Relaxed crystal structures

BaAl2Se2S2 (Cccm), relaxed in r2SCAN+rVV10:
{"group": "Cccm", "cell": {"a": 6.068, "b": 11.181, "c": 11.15}, "sites": [["Ba", "4a", 0, 0, 0.25], ["Al", "8l", 0.0075, 0.2589, 0], ["Se", "8k", 0.25, 0.25, 0.3374], ["S", "8l", 0.235, 0.0963, 0]]}

PbAl2S4 (Cccm), relaxed in r2SCAN+rVV10:
{"group": "Cccm", "cell": {"a": 5.925, "b": 10.397, "c": 10.434}, "sites": [["Pb", "4a", 0, 0, 0.25], ["Al", "8l", 0.0012, 0.2612, 0], ["S", "8k", 0.25, 0.25, 0.1641], ["S", "8l", 0.2336, 0.9135, 0]]}
